Relaxed point defects in ThAl3 (P63/mmc)

Each is one defect in a periodic cell, named by the atoms that it adds and removes. Nearby atoms may have rearranged, and its site needn't be the most stable one. Unless it was free, the lattice is the bulk crystal's, which may come from another functional.

One interstitial H atom (Al12HTh4), relaxed in r2SCAN with the lattice free:
17
Lattice="3.3046 5.6141 0 3.3045 -5.6141 0 0 0 -9.1638" pbc="T T T"
Th 3.315 -1.794 -8.016
H 3.315 0.706 -8.016
Al 1.333 0.834 -8.016
Al 5.298 0.834 -8.016
Al 3.315 4.084 -8.016
Th 3.315 1.874 -5.769
Al 3.315 -4 -5.721
Al 1.364 -0.759 -5.719
Al 5.267 -0.759 -5.719
Th 3.315 -1.811 -3.434
Al 1.373 0.823 -3.434
Al 5.257 0.823 -3.434
Al 3.315 4.054 -3.434
Al 3.315 -4 -1.147
Al 1.364 -0.759 -1.148
Al 5.267 -0.759 -1.148
Th 3.315 1.874 -1.099
